Relaxed structures from a DFT study of these cases:
- MoO2Cl2 adsorbed on a full inhibitor layer of ethanethiol (bound by EtSH → C2H5S* + ½ H2; 5.0 per nm²) on bare TiN(100)
- the reaction MoO2Cl2 → MoO2Cl* + Cl* at a full inhibitor layer of ethanethiol (bound by EtSH → C2H5S* + ½ H2; 5.0 per nm²) on bare TiN(100)
- the reaction [C2H5S]* + MoO2Cl2 → Cl* + [C2H5S]MoO2Cl at a full inhibitor layer of ethanethiol (bound by EtSH → C2H5S* + ½ H2; 5.0 per nm²) on bare TiN(100)
- MoO2Cl2 adsorbed on a full inhibitor layer of ethanethiol (bound by EtSH → C2H5S* + ½ H2; 5.0 per nm²), less one molecule per cell, on bare TiN(100)
- the reaction MoO2Cl2 → MoO2Cl* + Cl* at a full inhibitor layer of ethanethiol (bound by EtSH → C2H5S* + ½ H2; 5.0 per nm²), less one molecule per cell, on bare TiN(100)

They can include metastable forms and reference structures, such as a clean host or a free molecule. Learned potentials proposed many of the starting structures, and made any amorphous part.

A slab (C18Cl2H45MoN80O2S9Ti80), relaxed in r2SCAN+rVV10 with the first 80 atoms held:
237
Lattice="13.3585 0 0 0 13.3585 0 0 0 30" pbc="T T F"
N 0 0 6
N 6.679 0 6
Ti 4.676 0.668 6
Ti 11.355 0.668 6
N 2.672 1.336 6
N 9.351 1.336 6
Ti 0.668 2.004 6
Ti 7.347 2.004 6
N 5.343 2.672 6
N 12.023 2.672 6
Ti 3.34 3.34 6
Ti 10.019 3.34 6
N 1.336 4.008 6
N 8.015 4.008 6
Ti 6.011 4.676 6
Ti 12.691 4.676 6
N 4.008 5.343 6
N 10.687 5.343 6
Ti 2.004 6.011 6
Ti 8.683 6.011 6
N 0 6.679 6
N 6.679 6.679 6
Ti 4.676 7.347 6
Ti 11.355 7.347 6
N 2.672 8.015 6
N 9.351 8.015 6
Ti 0.668 8.683 6
Ti 7.347 8.683 6
N 5.343 9.351 6
N 12.023 9.351 6
Ti 3.34 10.019 6
Ti 10.019 10.019 6
N 1.336 10.687 6
N 8.015 10.687 6
Ti 6.011 11.355 6
Ti 12.691 11.355 6
N 4.008 12.023 6
N 10.687 12.023 6
Ti 2.004 12.691 6
Ti 8.683 12.691 6
Ti 0 0 8.112
Ti 6.679 0 8.112
N 4.676 0.668 8.112
N 11.355 0.668 8.112
Ti 2.672 1.336 8.112
Ti 9.351 1.336 8.112
N 0.668 2.004 8.112
N 7.347 2.004 8.112
Ti 5.343 2.672 8.112
Ti 12.023 2.672 8.112
N 3.34 3.34 8.112
N 10.019 3.34 8.112
Ti 1.336 4.008 8.112
Ti 8.015 4.008 8.112
N 6.011 4.676 8.112
N 12.691 4.676 8.112
Ti 4.008 5.343 8.112
Ti 10.687 5.343 8.112
N 2.004 6.011 8.112
N 8.683 6.011 8.112
Ti 0 6.679 8.112
Ti 6.679 6.679 8.112
N 4.676 7.347 8.112
N 11.355 7.347 8.112
Ti 2.672 8.015 8.112
Ti 9.351 8.015 8.112
N 0.668 8.683 8.112
N 7.347 8.683 8.112
Ti 5.343 9.351 8.112
Ti 12.023 9.351 8.112
N 3.34 10.019 8.112
N 10.019 10.019 8.112
Ti 1.336 10.687 8.112
Ti 8.015 10.687 8.112
N 6.011 11.355 8.112
N 12.691 11.355 8.112
Ti 4.008 12.023 8.112
Ti 10.687 12.023 8.112
N 2.004 12.691 8.112
N 8.683 12.691 8.112
N 0.004 0.005 10.241
Ti 11.349 0.638 10.228
Ti 4.656 0.69 10.226
Ti 0.702 2.01 10.224
Ti 7.352 2 10.243
Ti 3.332 3.309 10.233
Ti 10.025 3.353 10.242
Ti 6.023 4.664 10.224
Ti 12.704 4.694 10.229
Ti 1.993 6.001 10.224
Ti 8.674 6.006 10.237
Ti 4.676 7.342 10.224
Ti 0.652 8.682 10.216
Ti 7.35 8.68 10.217
N 5.344 9.346 10.247
Ti 3.342 10.005 10.217
Ti 10.013 10.059 10.229
N 1.329 10.695 10.249
N 8.007 10.687 10.245
Ti 6.02 11.354 10.222
Ti 12.654 11.368 10.227
N 4.011 12.02 10.245
Ti 2.014 12.723 10.211
Ti 8.72 12.673 10.233
N 6.683 0 10.256
N 2.678 1.337 10.253
N 9.358 1.333 10.267
N 5.349 2.671 10.258
N 12.031 2.67 10.261
N 1.341 4.005 10.253
N 8.023 4.002 10.252
N 4.007 5.331 10.251
N 10.689 5.346 10.26
N 0.002 6.687 10.274
N 6.678 6.678 10.251
Ti 11.358 7.331 10.259
N 2.666 8.008 10.252
N 9.356 8.019 10.254
N 12.008 9.355 10.263
N 10.688 12.026 10.263
Ti 4.009 5.336 12.242
Ti 1.354 10.682 12.242
N 2.005 12.676 12.246
Ti 6.666 0.004 12.26
N 4.703 0.653 12.312
N 11.411 0.668 12.27
N 0.673 2.003 12.274
N 7.373 1.988 12.343
Ti 12.039 2.695 12.256
Ti 8.027 4.009 12.271
N 6.02 4.684 12.295
N 12.705 4.688 12.292
N 2.027 5.975 12.263
N 8.666 6.027 12.333
Ti 0.031 6.705 12.337
N 4.638 7.336 12.338
Ti 9.343 7.991 12.251
N 0.622 8.739 12.267
N 7.362 8.689 12.277
Ti 5.34 9.329 12.263
N 3.336 9.988 12.308
N 9.968 10.041 12.266
N 5.982 11.358 12.294
N 12.699 11.392 12.281
Ti 4.007 11.99 12.31
N 8.686 12.66 12.285
Ti 9.39 1.31 12.392
N 3.335 3.346 12.351
N 10.025 3.313 12.355
N 11.352 7.356 12.405
Ti 2.656 8.019 12.393
Ti 12 9.387 12.387
Ti 0.005 13.357 12.351
Ti 5.366 2.674 12.481
Ti 1.336 4.008 12.505
Ti 10.7 5.339 12.491
Ti 6.648 6.694 12.457
Ti 7.981 10.684 12.461
Ti 2.687 1.326 12.576
Ti 10.689 12.019 12.788
O 2.732 1.087 14.342
H 7.2 4.452 14.526
H 7.343 13.191 14.518
S 9.771 0.283 14.644
S 1.629 7.898 14.603
S 11.194 10.209 14.595
H 5.777 12.333 14.728
Cl 0.095 13.315 14.73
S 5.454 2.822 14.831
S 0.752 4.144 14.792
S 10.6 4.891 14.8
S 6.342 7.14 14.776
H 8.486 8.219 14.797
S 7.664 10.82 14.808
S 3.298 11.647 14.793
H 7.854 2.829 14.953
H 3.927 9.411 15.029
C 6.809 12.407 15.083
C 7.079 3.57 15.179
H 8.609 6.499 15.24
H 11.495 1.884 15.278
H 2.881 5.963 15.26
H 2.815 3.054 15.432
H 12.388 6.389 15.372
C 8.033 7.414 15.401
H 0.079 10.612 15.426
H 10.816 7.163 15.59
C 2.673 6.925 15.736
C 4.113 10.273 15.677
H 5.186 10.47 15.67
C 10.846 1.191 15.817
C 11.376 6.239 15.758
H 3.629 7.439 15.846
C 12.451 10.517 15.882
Mo 2.55 0.124 15.997
C 2.006 3.539 15.971
H 11.479 0.442 16.29
H 12.206 11.478 16.331
H 9.43 2.718 16.395
H 0.849 1.776 16.494
H 2.427 4.403 16.482
H 12.756 8.466 16.483
C 6.841 12.806 16.547
C 7.168 4.043 16.619
H 6.388 0.432 16.671
H 8.138 4.514 16.797
H 6.384 4.774 16.82
O 3.875 0.625 16.871
C 10.016 1.925 16.851
C 8.037 7.827 16.861
C 12.437 9.412 16.919
H 7.871 12.828 16.905
C 1.36 2.617 16.986
H 1.063 6.175 16.972
H 7.455 8.737 17.006
C 1.987 6.747 17.081
H 2.519 9.833 17.066
C 3.591 10.032 17.074
C 11.415 5.866 17.228
H 9.061 8.024 17.191
H 6.278 12.094 17.154
H 7.054 3.205 17.309
H 9.346 1.248 17.383
H 12.003 4.957 17.372
H 11.442 9.285 17.35
H 0.561 3.118 17.539
H 7.619 7.037 17.488
H 1.736 7.714 17.518
H 4.11 9.168 17.496
H 10.686 2.389 17.581
H 10.411 5.683 17.616
H 2.085 2.259 17.722
H 13.131 9.672 17.723
H 3.768 10.891 17.721
Cl 1.235 12.456 17.664
H 2.643 6.223 17.781
H 11.868 6.668 17.816

A slab (C18Cl2H45MoN80O2S9Ti80, net moment 1 μB), relaxed in r2SCAN+rVV10 with the first 80 atoms held:
237
Lattice="13.3585 0 0 0 13.3585 0 0 0 30" pbc="T T F"
N 0 0 6
N 6.679 0 6
Ti 4.676 0.668 6
Ti 11.355 0.668 6
N 2.672 1.336 6
N 9.351 1.336 6
Ti 0.668 2.004 6
Ti 7.347 2.004 6
N 5.343 2.672 6
N 12.023 2.672 6
Ti 3.34 3.34 6
Ti 10.019 3.34 6
N 1.336 4.008 6
N 8.015 4.008 6
Ti 6.011 4.676 6
Ti 12.691 4.676 6
N 4.008 5.343 6
N 10.687 5.343 6
Ti 2.004 6.011 6
Ti 8.683 6.011 6
N 0 6.679 6
N 6.679 6.679 6
Ti 4.676 7.347 6
Ti 11.355 7.347 6
N 2.672 8.015 6
N 9.351 8.015 6
Ti 0.668 8.683 6
Ti 7.347 8.683 6
N 5.343 9.351 6
N 12.023 9.351 6
Ti 3.34 10.019 6
Ti 10.019 10.019 6
N 1.336 10.687 6
N 8.015 10.687 6
Ti 6.011 11.355 6
Ti 12.691 11.355 6
N 4.008 12.023 6
N 10.687 12.023 6
Ti 2.004 12.691 6
Ti 8.683 12.691 6
Ti 0 0 8.112
Ti 6.679 0 8.112
N 4.676 0.668 8.112
N 11.355 0.668 8.112
Ti 2.672 1.336 8.112
Ti 9.351 1.336 8.112
N 0.668 2.004 8.112
N 7.347 2.004 8.112
Ti 5.343 2.672 8.112
Ti 12.023 2.672 8.112
N 3.34 3.34 8.112
N 10.019 3.34 8.112
Ti 1.336 4.008 8.112
Ti 8.015 4.008 8.112
N 6.011 4.676 8.112
N 12.691 4.676 8.112
Ti 4.008 5.343 8.112
Ti 10.687 5.343 8.112
N 2.004 6.011 8.112
N 8.683 6.011 8.112
Ti 0 6.679 8.112
Ti 6.679 6.679 8.112
N 4.676 7.347 8.112
N 11.355 7.347 8.112
Ti 2.672 8.015 8.112
Ti 9.351 8.015 8.112
N 0.668 8.683 8.112
N 7.347 8.683 8.112
Ti 5.343 9.351 8.112
Ti 12.023 9.351 8.112
N 3.34 10.019 8.112
N 10.019 10.019 8.112
Ti 1.336 10.687 8.112
Ti 8.015 10.687 8.112
N 6.011 11.355 8.112
N 12.691 11.355 8.112
Ti 4.008 12.023 8.112
Ti 10.687 12.023 8.112
N 2.004 12.691 8.112
N 8.683 12.691 8.112
N 0.006 0.003 10.241
Ti 11.353 0.641 10.23
Ti 4.66 0.69 10.22
Ti 0.698 2.01 10.218
Ti 7.346 2.002 10.238
Ti 3.337 3.319 10.228
Ti 10.026 3.353 10.243
N 8.02 4.003 10.249
Ti 6.019 4.671 10.227
Ti 12.696 4.689 10.225
Ti 2 6.009 10.228
Ti 8.677 6.006 10.234
Ti 4.671 7.342 10.23
Ti 0.663 8.684 10.233
Ti 7.349 8.68 10.218
N 5.343 9.346 10.245
Ti 3.336 9.996 10.223
Ti 10.013 10.057 10.233
N 1.329 10.692 10.25
N 8.007 10.687 10.245
Ti 6.018 11.354 10.223
Ti 12.66 11.366 10.23
N 4.01 12.018 10.249
Ti 2.014 12.712 10.213
Ti 8.716 12.673 10.23
N 6.682 0 10.25
N 2.679 1.337 10.255
N 9.357 1.334 10.261
N 5.348 2.674 10.259
N 12.029 2.669 10.259
N 1.339 4.008 10.256
N 4.007 5.334 10.252
N 10.687 5.347 10.256
N 6.677 6.679 10.251
N 13.357 6.685 10.254
Ti 11.35 7.337 10.252
N 2.665 8.007 10.252
N 9.353 8.022 10.253
N 12.014 9.355 10.268
N 10.69 12.025 10.278
Ti 1.351 10.677 12.247
Ti 0.017 0.004 12.35
Ti 6.659 0.003 12.255
N 4.701 0.654 12.303
N 11.415 0.673 12.265
N 0.683 1.999 12.251
N 7.365 1.989 12.339
Ti 12.038 2.695 12.263
N 3.332 3.348 12.347
Ti 8.026 4.006 12.267
N 6.023 4.691 12.299
N 12.694 4.689 12.284
Ti 4.004 5.341 12.252
N 2.006 5.979 12.286
N 8.666 6.026 12.321
Ti 0.005 6.694 12.274
N 4.654 7.338 12.327
Ti 9.34 8.002 12.252
N 0.638 8.712 12.347
N 7.356 8.697 12.277
Ti 5.34 9.332 12.257
N 3.338 9.992 12.312
N 9.965 10.039 12.273
N 5.98 11.359 12.295
N 12.715 11.395 12.286
Ti 4.001 11.992 12.311
N 2.007 12.677 12.26
N 8.679 12.66 12.27
Ti 9.374 1.304 12.381
N 10.022 3.316 12.367
N 11.348 7.36 12.389
Ti 12.008 9.377 12.388
Ti 2.694 1.34 12.52
Ti 5.365 2.68 12.482
Ti 1.326 3.996 12.475
Ti 10.695 5.344 12.493
Ti 6.665 6.69 12.468
Ti 2.65 8.014 12.46
Ti 7.982 10.697 12.47
Ti 10.707 12.021 12.735
O 2.773 1.158 14.311
H 7.329 13.276 14.443
H 7.34 4.358 14.547
S 9.765 0.362 14.62
S 11.241 10.249 14.59
Cl 0.089 0.098 14.744
H 4.123 6.275 14.691
H 8.519 8.448 14.657
H 5.772 12.411 14.718
S 5.456 2.879 14.837
S 0.58 3.967 14.777
S 10.623 5.061 14.817
S 6.529 7.109 14.799
S 2.242 7.798 14.79
S 7.673 10.916 14.82
H 11.64 1.868 14.949
H 7.847 2.655 14.866
S 3.243 11.654 14.855
C 6.811 12.508 15.048
H 8.877 6.741 15.066
C 7.158 3.454 15.16
H 2.597 5.48 15.158
C 3.23 6.354 15.323
H 12.556 6.394 15.317
C 8.218 7.587 15.279
H 4.172 9.558 15.337
H 0.158 10.756 15.258
C 10.734 1.624 15.51
H 10.11 2.519 15.515
H 11.07 7.347 15.459
C 11.528 6.383 15.693
H 2.665 3.263 15.812
C 12.576 10.589 15.787
C 4.146 10.479 15.928
Mo 2.55 0.269 15.956
H 5.164 10.848 16.03
H 1.29 2.145 16.094
C 1.608 3.208 16.076
H 13.084 8.554 16.327
H 12.316 11.524 16.278
C 6.877 12.985 16.489
H 6.358 0.582 16.579
C 7.367 3.836 16.615
C 8.291 7.984 16.742
H 8.398 4.17 16.762
C 3.671 6.462 16.77
C 12.712 9.465 16.796
H 7.916 13.1 16.796
H 11.707 0.317 16.943
O 3.86 0.746 16.87
C 11.075 1.203 16.926
H 6.695 4.649 16.895
H 4.407 7.258 16.889
H 9.298 8.333 16.984
H 7.593 8.793 16.958
H 4.133 5.522 17.085
H 2.474 9.859 17.144
C 11.515 6.095 17.183
H 6.393 12.272 17.16
H 7.176 2.983 17.268
H 11.757 9.253 17.279
C 3.489 10.238 17.268
H 11.619 2.012 17.423
C 1.318 3.798 17.442
H 1.475 4.876 17.444
H 11.955 5.117 17.381
H 2.823 6.672 17.424
H 8.053 7.131 17.381
H 10.169 1 17.5
H 10.495 6.093 17.571
H 0.066 9.767 17.568
H 0.286 3.604 17.736
H 12.09 6.847 17.727
Cl 1.16 12.865 17.695
H 4.07 9.49 17.812
H 3.452 11.147 17.868
H 1.977 3.346 18.188

A slab (C16ClH40N80S8Ti80), relaxed in r2SCAN+rVV10 with the first 80 atoms held:
225
Lattice="13.3585 0 0 0 13.3585 0 0 0 30" pbc="T T F"
N 0 0 6
N 6.679 0 6
Ti 4.676 0.668 6
Ti 11.355 0.668 6
N 2.672 1.336 6
N 9.351 1.336 6
Ti 0.668 2.004 6
Ti 7.347 2.004 6
N 5.343 2.672 6
N 12.023 2.672 6
Ti 3.34 3.34 6
Ti 10.019 3.34 6
N 1.336 4.008 6
N 8.015 4.008 6
Ti 6.011 4.676 6
Ti 12.691 4.676 6
N 4.008 5.343 6
N 10.687 5.343 6
Ti 2.004 6.011 6
Ti 8.683 6.011 6
N 0 6.679 6
N 6.679 6.679 6
Ti 4.676 7.347 6
Ti 11.355 7.347 6
N 2.672 8.015 6
N 9.351 8.015 6
Ti 0.668 8.683 6
Ti 7.347 8.683 6
N 5.343 9.351 6
N 12.023 9.351 6
Ti 3.34 10.019 6
Ti 10.019 10.019 6
N 1.336 10.687 6
N 8.015 10.687 6
Ti 6.011 11.355 6
Ti 12.691 11.355 6
N 4.008 12.023 6
N 10.687 12.023 6
Ti 2.004 12.691 6
Ti 8.683 12.691 6
Ti 0 0 8.112
Ti 6.679 0 8.112
N 4.676 0.668 8.112
N 11.355 0.668 8.112
Ti 2.672 1.336 8.112
Ti 9.351 1.336 8.112
N 0.668 2.004 8.112
N 7.347 2.004 8.112
Ti 5.343 2.672 8.112
Ti 12.023 2.672 8.112
N 3.34 3.34 8.112
N 10.019 3.34 8.112
Ti 1.336 4.008 8.112
Ti 8.015 4.008 8.112
N 6.011 4.676 8.112
N 12.691 4.676 8.112
Ti 4.008 5.343 8.112
Ti 10.687 5.343 8.112
N 2.004 6.011 8.112
N 8.683 6.011 8.112
Ti 0 6.679 8.112
Ti 6.679 6.679 8.112
N 4.676 7.347 8.112
N 11.355 7.347 8.112
Ti 2.672 8.015 8.112
Ti 9.351 8.015 8.112
N 0.668 8.683 8.112
N 7.347 8.683 8.112
Ti 5.343 9.351 8.112
Ti 12.023 9.351 8.112
N 3.34 10.019 8.112
N 10.019 10.019 8.112
Ti 1.336 10.687 8.112
Ti 8.015 10.687 8.112
N 6.011 11.355 8.112
N 12.691 11.355 8.112
Ti 4.008 12.023 8.112
Ti 10.687 12.023 8.112
N 2.004 12.691 8.112
N 8.683 12.691 8.112
N 0.011 0.004 10.246
N 6.686 0.004 10.246
Ti 11.345 0.631 10.219
Ti 4.665 0.716 10.213
Ti 0.706 2.038 10.22
Ti 7.355 2.007 10.227
N 12.03 2.662 10.244
Ti 3.342 3.329 10.247
Ti 10.027 3.353 10.238
Ti 6.009 4.671 10.247
Ti 12.683 4.682 10.222
Ti 1.997 5.999 10.237
Ti 8.674 6 10.233
N 13.352 6.684 10.247
Ti 4.68 7.341 10.228
Ti 11.339 7.338 10.243
Ti 0.652 8.693 10.221
Ti 7.353 8.671 10.221
N 5.347 9.35 10.24
Ti 3.335 10.009 10.205
Ti 10.007 10.058 10.235
Ti 12.676 11.346 10.236
Ti 6.038 11.355 10.208
N 4.019 12.031 10.241
Ti 2.01 12.686 10.197
Ti 8.71 12.666 10.228
N 2.676 1.338 10.269
N 9.359 1.33 10.257
N 5.351 2.681 10.262
N 1.34 4.016 10.275
N 8.017 4.003 10.251
N 4.005 5.341 10.253
N 10.682 5.344 10.257
N 6.675 6.675 10.258
N 2.665 8.014 10.26
N 9.35 8.017 10.253
N 12.006 9.355 10.268
N 1.335 10.68 10.261
N 8.009 10.682 10.251
N 10.694 12.021 10.285
Ti 6.675 0.005 12.243
Ti 12.037 2.68 12.233
Ti 13.337 6.678 12.249
Ti 5.348 9.358 12.243
N 3.4 10.059 12.242
Ti 4 12.049 12.236
N 2.007 12.646 12.226
Ti 0.039 13.345 12.239
N 4.696 0.67 12.294
N 11.432 0.663 12.258
N 0.669 2.014 12.314
N 7.383 1.987 12.305
Ti 8.028 3.998 12.269
N 6.01 4.677 12.329
N 12.682 4.674 12.301
Ti 3.995 5.353 12.269
N 2.001 6.036 12.343
N 8.67 6.013 12.328
N 4.646 7.365 12.314
Ti 9.345 7.99 12.253
N 0.599 8.671 12.28
N 7.348 8.665 12.305
N 9.963 10.018 12.276
N 5.984 11.379 12.286
N 12.751 11.393 12.3
N 8.667 12.654 12.308
Ti 2.677 1.335 12.438
Ti 9.37 1.306 12.357
N 3.341 3.332 12.37
N 10.03 3.314 12.365
N 11.344 7.363 12.352
Ti 2.655 8.039 12.367
Ti 12.014 9.413 12.377
Ti 1.379 10.63 12.355
Ti 5.361 2.653 12.492
Ti 1.332 4.01 12.5
Ti 10.688 5.331 12.506
Ti 6.651 6.689 12.497
Ti 7.978 10.677 12.483
Ti 10.675 12.052 12.684
S 2.021 9.153 14.545
S 2.421 0.26 14.638
S 9.901 0.402 14.629
H 3.973 6.56 14.551
H 9.103 7.252 14.614
S 11.245 10.492 14.574
H 7.274 13.016 14.614
H 11.185 2.451 14.683
H 8.055 2.667 14.679
H 7.271 4.293 14.671
H 4.043 10.443 14.68
S 5.665 2.49 14.844
Cl 1.199 4.108 14.801
H 4.796 4.973 14.778
S 7.554 10.615 14.818
H 12.225 1.025 14.95
S 10.61 5.386 14.864
S 6.344 6.83 14.856
H 5.719 12.181 14.889
H 10.775 7.782 14.965
C 7.281 3.295 15.138
C 4.729 6.012 15.133
H 0.078 11.397 15.073
C 11.266 1.488 15.208
C 9.997 7.069 15.239
C 6.772 12.224 15.192
C 3.539 9.749 15.366
H 4.211 8.899 15.512
C 12.518 11.234 15.644
H 3.004 2.257 15.87
H 12.128 12.209 15.945
C 2.76 1.233 16.149
H 2.591 11.31 16.515
H 3.645 0.792 16.614
H 0.709 1.683 16.61
C 7.578 3.461 16.617
C 4.311 6.013 16.593
H 13.164 9.384 16.56
C 11.172 1.745 16.701
H 8.543 3.958 16.739
H 3.344 5.515 16.692
C 9.605 7.237 16.694
C 3.237 10.446 16.68
C 6.888 12.578 16.664
H 6.363 0.159 16.854
H 9.28 8.266 16.863
C 12.773 10.357 16.859
H 7.935 12.696 16.945
H 10.201 2.168 16.957
H 11.943 2.457 17.004
H 8.784 6.571 16.957
H 4.22 7.031 16.975
C 1.561 1.191 17.079
H 7.614 2.49 17.114
H 6.814 4.069 17.102
H 4.166 10.794 17.138
H 5.039 5.484 17.208
H 1.277 0.164 17.318
H 11.304 0.821 17.267
H 10.455 7.025 17.345
H 6.45 11.795 17.284
H 2.743 9.768 17.378
H 11.854 10.207 17.428
H 0.152 10.83 17.513
H 1.783 1.712 18.014

A slab (C16Cl2H40MoN80O2S8Ti80), relaxed in r2SCAN+rVV10 with the first 80 atoms held:
229
Lattice="13.3585 0 0 0 13.3585 0 0 0 25" pbc="T T F"
N 0 0 6
N 6.679 0 6
Ti 4.676 0.668 6
Ti 11.355 0.668 6
N 2.672 1.336 6
N 9.351 1.336 6
Ti 0.668 2.004 6
Ti 7.347 2.004 6
N 5.343 2.672 6
N 12.023 2.672 6
Ti 3.34 3.34 6
Ti 10.019 3.34 6
N 1.336 4.008 6
N 8.015 4.008 6
Ti 6.011 4.676 6
Ti 12.691 4.676 6
N 4.008 5.343 6
N 10.687 5.343 6
Ti 2.004 6.011 6
Ti 8.683 6.011 6
N 0 6.679 6
N 6.679 6.679 6
Ti 4.676 7.347 6
Ti 11.355 7.347 6
N 2.672 8.015 6
N 9.351 8.015 6
Ti 0.668 8.683 6
Ti 7.347 8.683 6
N 5.343 9.351 6
N 12.023 9.351 6
Ti 3.34 10.019 6
Ti 10.019 10.019 6
N 1.336 10.687 6
N 8.015 10.687 6
Ti 6.011 11.355 6
Ti 12.691 11.355 6
N 4.008 12.023 6
N 10.687 12.023 6
Ti 2.004 12.691 6
Ti 8.683 12.691 6
Ti 0 0 8.112
Ti 6.679 0 8.112
N 4.676 0.668 8.112
N 11.355 0.668 8.112
Ti 2.672 1.336 8.112
Ti 9.351 1.336 8.112
N 0.668 2.004 8.112
N 7.347 2.004 8.112
Ti 5.343 2.672 8.112
Ti 12.023 2.672 8.112
N 3.34 3.34 8.112
N 10.019 3.34 8.112
Ti 1.336 4.008 8.112
Ti 8.015 4.008 8.112
N 6.011 4.676 8.112
N 12.691 4.676 8.112
Ti 4.008 5.343 8.112
Ti 10.687 5.343 8.112
N 2.004 6.011 8.112
N 8.683 6.011 8.112
Ti 0 6.679 8.112
Ti 6.679 6.679 8.112
N 4.676 7.347 8.112
N 11.355 7.347 8.112
Ti 2.672 8.015 8.112
Ti 9.351 8.015 8.112
N 0.668 8.683 8.112
N 7.347 8.683 8.112
Ti 5.343 9.351 8.112
Ti 12.023 9.351 8.112
N 3.34 10.019 8.112
N 10.019 10.019 8.112
Ti 1.336 10.687 8.112
Ti 8.015 10.687 8.112
N 6.011 11.355 8.112
N 12.691 11.355 8.112
Ti 4.008 12.023 8.112
Ti 10.687 12.023 8.112
N 2.004 12.691 8.112
N 8.683 12.691 8.112
N 6.684 0.003 10.244
N 13.357 0.006 10.234
Ti 11.327 0.646 10.233
Ti 4.688 0.683 10.224
Ti 0.69 2.033 10.218
Ti 7.339 1.994 10.248
Ti 3.341 3.32 10.242
Ti 10.033 3.357 10.246
Ti 6.019 4.687 10.226
Ti 12.698 4.686 10.23
Ti 2.002 5.999 10.235
Ti 8.678 6.008 10.228
N 9.35 8.016 10.249
Ti 0.671 8.676 10.218
Ti 7.324 8.666 10.231
Ti 3.359 10.007 10.231
Ti 10.023 10.045 10.212
N 1.333 10.685 10.234
N 8.008 10.677 10.227
Ti 6.006 11.371 10.238
Ti 12.65 11.35 10.206
Ti 2.034 12.696 10.187
Ti 8.697 12.679 10.231
N 2.679 1.334 10.268
N 9.348 1.337 10.266
N 5.348 2.68 10.255
N 12.026 2.667 10.261
N 1.342 4.006 10.257
N 8.02 4.001 10.251
N 4.008 5.339 10.256
N 10.69 5.344 10.255
N 0.005 6.682 10.264
N 6.674 6.682 10.25
Ti 11.356 7.327 10.25
Ti 4.67 7.356 10.252
N 2.673 8.013 10.265
N 12.019 9.343 10.252
N 5.345 9.356 10.278
N 4.012 12.026 10.283
N 10.685 12.022 10.277
Ti 13.349 0.003 12.206
N 10.003 10.003 12.244
Ti 1.34 10.684 12.215
N 1.956 12.666 12.185
N 8.676 12.657 12.241
N 4.702 0.696 12.267
N 11.395 0.657 12.346
Ti 9.386 1.301 12.337
N 0.681 1.965 12.312
N 7.356 2.016 12.346
Ti 12.038 2.696 12.274
Ti 8.027 4.008 12.26
N 6.03 4.699 12.281
N 12.7 4.688 12.285
Ti 4 5.338 12.262
N 2.019 5.977 12.28
N 8.682 6.016 12.306
Ti 0.024 6.697 12.297
Ti 9.348 7.98 12.252
N 0.639 8.72 12.301
N 7.347 8.673 12.296
Ti 8.042 10.662 12.336
N 6.008 11.37 12.278
N 12.723 11.394 12.265
Ti 6.636 0.026 12.387
Ti 2.691 1.295 12.369
N 3.322 3.328 12.376
N 10.021 3.315 12.365
N 4.65 7.349 12.372
N 11.356 7.352 12.396
Ti 5.333 9.386 12.357
Ti 11.997 9.368 12.362
N 3.329 10.039 12.359
Ti 3.979 12.037 12.432
Ti 5.342 2.697 12.487
Ti 1.33 3.987 12.496
Ti 10.702 5.333 12.5
Ti 6.663 6.693 12.511
Ti 2.659 8.027 12.456
Ti 10.708 11.978 12.668
O 8.26 10.621 14.284
O 6.592 13.302 14.354
H 8.416 8.479 14.536
S 2.857 13.072 14.515
S 11.445 10.334 14.606
S 9.586 13.289 14.645
H 7.445 4.107 14.657
S 1.934 7.83 14.721
H 0.506 10.504 14.73
S 5.292 3.04 14.817
S 0.703 3.995 14.776
S 10.682 4.983 14.827
S 6.703 6.826 14.842
H 3.077 5.729 14.859
H 7.586 2.356 15.039
H 9.08 6.854 14.964
Cl 5.459 10.439 15.092
Mo 7.445 11.951 15.14
H 2.062 2.077 15.22
H 12.637 6.349 15.172
C 8.319 7.604 15.193
C 7.045 3.277 15.27
H 4.102 7.071 15.423
H 11.156 7.277 15.431
C 13.035 10.845 15.361
H 13.073 11.937 15.395
C 3.099 6.643 15.472
H 11.664 0.606 15.566
C 11.644 6.32 15.629
C 1.83 2.982 15.785
H 2.763 3.531 15.924
H 4.843 13.228 15.859
C 10.699 0.364 16.024
C 3.79 0.052 16.05
H 10.106 2.431 16.234
H 3.688 1.113 16.273
C 8.42 8.074 16.632
H 10.817 12.814 16.62
C 7.192 3.664 16.73
H 13.171 9.154 16.69
C 13.19 10.244 16.746
C 10.173 1.526 16.842
H 9.385 8.563 16.794
H 6.613 4.563 16.946
H 1.709 5.883 16.939
C 2.712 6.312 16.901
H 7.63 8.791 16.861
H 3.365 11.48 16.927
H 0.263 2.073 16.97
H 8.241 3.868 16.956
C 1.19 2.631 17.117
C 11.772 6.057 17.118
H 0.791 10.542 17.173
C 3.259 12.538 17.174
H 9.188 1.297 17.251
H 12.278 5.106 17.294
H 3.418 5.591 17.32
H 8.333 7.233 17.322
H 6.844 2.856 17.377
H 12.39 10.574 17.41
Cl 7.618 12.062 17.433
H 2.204 12.745 17.368
H 2.73 7.209 17.523
H 10.792 6.019 17.597
H 12.355 6.852 17.591
H 10.85 1.731 17.675
H 1.871 2.017 17.713
H 0.956 3.53 17.69
H 3.822 12.73 18.091
